Relaxed surfaces of Bi2Rh2Li3 (R3m)

Miller indices refer to the conventional cell with roughly a = 4.4 Å, c = 21.7 Å. A slab's termination, or an adsorbate's site, needn't be the most stable one. Unless it was free, the lattice is the bulk crystal's, which may come from another functional.

A (0001) slab (4 Bi, 6 Li and 4 Rh atoms), relaxed in RPBE with the first 7 atoms held:
14
Lattice="4.578 0 0 -2.289 3.9647 0 0 0 27.7625" pbc="T T F"
Bi 2.289 1.322 6.314
Rh 0 0 7.191
Li 0 2.643 7.72
Rh 2.289 1.322 9.077
Li 0 0 9.648
Bi 0 2.643 10.474
Li 2.289 1.322 12.019
Rh 0 2.643 13.262
Bi 0 0 13.812
Li 2.289 1.322 14.976
Li 0 2.643 16.239
Rh 0 0 16.566
Bi 2.289 1.322 17.796
Li 0 0 19.13

A (0001) slab with O added as an adsorbate (12 Bi, 18 Li, 1 O and 12 Rh atoms), relaxed in RPBE with the first 21 atoms held:
43
Lattice="0 7.9294 0 -6.867 3.9647 0 0 0 27.7625" pbc="T T F"
Bi -2.289 1.322 6.314
Bi -4.578 5.286 6.314
Bi 0 5.286 6.314
Rh 0 0 7.191
Rh -2.289 3.965 7.191
Rh -4.578 7.929 7.191
Li -4.578 2.643 7.72
Li 0 2.643 7.72
Li -2.289 6.608 7.72
Rh -2.289 1.322 9.077
Rh -4.578 5.286 9.077
Rh 0 5.286 9.077
Li 0 0 9.648
Li -2.289 3.965 9.648
Li -4.578 7.929 9.648
Bi -4.578 2.643 10.474
Bi 0 2.643 10.474
Bi -2.289 6.608 10.474
Li -2.289 1.322 12.019
Li -4.578 5.286 12.019
Li 0 5.286 12.019
Rh 0.001 2.644 13.234
Rh -2.288 6.608 13.234
Rh -4.578 2.643 13.341
Bi -0.03 0.018 13.876
Bi -2.259 3.982 13.874
Bi -4.577 7.895 13.876
Li -2.4 1.386 14.972
Li -4.577 5.158 14.973
Li -6.758 9.314 14.971
Li -6.866 6.607 16.032
Li -2.289 6.609 16.032
Rh -6.671 3.852 16.637
Rh -2.483 3.854 16.636
Rh -4.578 8.157 16.637
Bi -1.98 1.145 17.758
Li -4.576 2.645 17.766
Bi -0.306 5.109 17.758
Bi -4.576 5.643 17.758
Li -6.104 3.531 19.519
Li -3.045 3.528 19.517
Li -4.575 8.809 19.518
O -4.575 2.646 19.662

A (0001) slab with O added as an adsorbate (12 Bi, 18 Li, 1 O and 12 Rh atoms), relaxed in RPBE with the first 21 atoms held:
43
Lattice="0 7.9294 0 -6.867 3.9647 0 0 0 27.7625" pbc="T T F"
Bi -2.289 1.322 6.314
Bi -4.578 5.286 6.314
Bi 0 5.286 6.314
Rh 0 0 7.191
Rh -2.289 3.965 7.191
Rh -4.578 7.929 7.191
Li -4.578 2.643 7.72
Li 0 2.643 7.72
Li -2.289 6.608 7.72
Rh -2.289 1.322 9.077
Rh -4.578 5.286 9.077
Rh 0 5.286 9.077
Li 0 0 9.648
Li -2.289 3.965 9.648
Li -4.578 7.929 9.648
Bi -4.578 2.643 10.474
Bi 0 2.643 10.474
Bi -2.289 6.608 10.474
Li -2.289 1.322 12.019
Li -4.578 5.286 12.019
Li 0 5.286 12.019
Rh -4.579 2.664 13.277
Rh -6.849 6.596 13.277
Rh -2.305 6.599 13.279
Bi -2.264 3.949 13.919
Bi -0.024 7.915 13.931
Bi -4.579 7.959 13.919
Li -4.572 5.289 14.596
Li -0.004 5.284 15.07
Li -2.293 9.249 15.07
Li -0.013 2.643 16.141
Li -2.289 6.608 16.142
Li -4.585 10.561 16.141
Rh -2.24 3.929 16.743
Rh -4.584 7.989 16.743
Rh -0.067 7.89 16.758
Bi -4.587 5.281 17.314
Bi -0.005 5.28 17.949
Bi -2.297 9.25 17.949
Li -6.186 4.358 19.423
Li -2.985 4.353 19.418
Li -4.59 7.132 19.418
O -4.584 5.283 19.626

A (0001) slab with O added as an adsorbate (12 Bi, 18 Li, 1 O and 12 Rh atoms), relaxed in RPBE with the first 21 atoms held:
43
Lattice="0 7.9294 0 -6.867 3.9647 0 0 0 27.7625" pbc="T T F"
Li 0 0 6.174
Li -2.289 3.965 6.174
Li -4.578 7.929 6.174
Bi -2.289 1.322 7.512
Bi -4.578 5.286 7.512
Bi 0 5.286 7.512
Rh 0 0 8.735
Rh -2.289 3.965 8.735
Rh -4.578 7.929 8.735
Li -4.578 2.643 9.051
Li 0 2.643 9.051
Li -2.289 6.608 9.051
Li -2.289 1.322 10.358
Li -4.578 5.286 10.358
Li 0 5.286 10.358
Bi 0 0 11.483
Bi -2.289 3.965 11.483
Bi -4.578 7.929 11.483
Rh -4.578 2.643 12.019
Rh 0 2.643 12.019
Rh -2.289 6.608 12.019
Li -2.251 1.299 13.224
Li -4.595 5.301 13.216
Li -0.021 5.294 13.216
Li -2.295 3.969 14.544
Li -4.585 7.932 14.544
Bi -4.754 2.745 14.833
Bi -0.008 2.492 14.919
Bi -2.162 6.69 14.919
Rh -4.397 5.301 15.943
Rh -6.789 9.087 15.943
Rh -2.506 1.447 15.959
Li -0.031 0.018 16.312
Rh -2.137 3.916 17.215
Rh -4.46 7.822 17.215
Rh -4.998 2.886 17.637
Li -6.784 5.839 17.85
Li -1.582 6.92 17.85
O -0.107 0.062 18.183
Bi -3.886 5.373 18.706
Bi -6.596 8.608 18.706
Bi -2.899 1.674 18.75
Li -6.256 3.612 19.749

A (0001) slab with OH added as an adsorbate (12 Bi, 1 H, 18 Li, 1 O and 12 Rh atoms), relaxed in RPBE with the first 21 atoms held:
44
Lattice="0 7.9294 0 -6.867 3.9647 0 0 0 27.7625" pbc="T T F"
Bi -2.289 1.322 6.314
Bi -4.578 5.286 6.314
Bi 0 5.286 6.314
Rh 0 0 7.191
Rh -2.289 3.965 7.191
Rh -4.578 7.929 7.191
Li -4.578 2.643 7.72
Li 0 2.643 7.72
Li -2.289 6.608 7.72
Rh -2.289 1.322 9.077
Rh -4.578 5.286 9.077
Rh 0 5.286 9.077
Li 0 0 9.648
Li -2.289 3.965 9.648
Li -4.578 7.929 9.648
Bi -4.578 2.643 10.474
Bi 0 2.643 10.474
Bi -2.289 6.608 10.474
Li -2.289 1.322 12.019
Li -4.578 5.286 12.019
Li 0 5.286 12.019
Rh -0.001 2.644 13.288
Rh -2.283 6.609 13.254
Rh -4.577 10.567 13.254
Bi -2.295 3.968 13.9
Bi -4.57 7.927 13.908
Bi -6.861 11.888 13.908
Li -2.272 1.33 14.95
Li -6.866 9.232 14.95
Li -4.588 5.292 14.962
Li -2.285 6.607 16.099
Li -4.575 10.57 16.099
Li -6.858 6.603 16.193
Rh -2.224 3.927 16.695
Rh -6.858 4.028 16.709
Rh -4.628 7.89 16.709
Bi -4.418 5.194 17.768
Bi -2.428 9.167 17.756
Bi -6.864 9.414 17.756
Li -6.865 4.963 19.35
Li -5.442 7.428 19.35
Li -1.434 3.471 19.352
O -0.003 2.645 20.305
H -0.009 2.648 21.271

A (0001) slab (12 Bi, 18 Li and 12 Rh atoms), relaxed in RPBE with the first 21 atoms held:
42
Lattice="0 7.9294 0 -6.867 3.9647 0 0 0 27.7625" pbc="T T F"
Bi -2.289 1.322 6.314
Bi -4.578 5.286 6.314
Bi 0 5.286 6.314
Rh 0 0 7.191
Rh -2.289 3.965 7.191
Rh -4.578 7.929 7.191
Li -4.578 2.643 7.72
Li 0 2.643 7.72
Li -2.289 6.608 7.72
Rh -2.289 1.322 9.077
Rh -4.578 5.286 9.077
Rh 0 5.286 9.077
Li 0 0 9.648
Li -2.289 3.965 9.648
Li -4.578 7.929 9.648
Bi -4.578 2.643 10.474
Bi 0 2.643 10.474
Bi -2.289 6.608 10.474
Li -2.289 1.322 12.019
Li -4.578 5.286 12.019
Li 0 5.286 12.019
Rh -4.578 2.643 13.265
Rh 0 2.643 13.265
Rh -2.289 6.608 13.265
Bi 0 0 13.847
Bi -2.289 3.965 13.847
Bi -4.578 7.929 13.847
Li -4.577 5.286 15.009
Li 0 5.288 15.009
Li -2.291 9.25 15.009
Li -4.578 2.643 16.26
Li -0.001 2.643 16.258
Li -2.29 6.608 16.26
Rh -0.001 0.006 16.599
Rh -2.285 3.962 16.599
Rh -4.583 7.927 16.599
Bi -4.578 5.286 17.832
Bi 0 5.288 17.832
Bi -2.291 9.251 17.832
Li -2.293 3.967 19.159
Li -4.575 7.931 19.158
Li 0 7.925 19.158
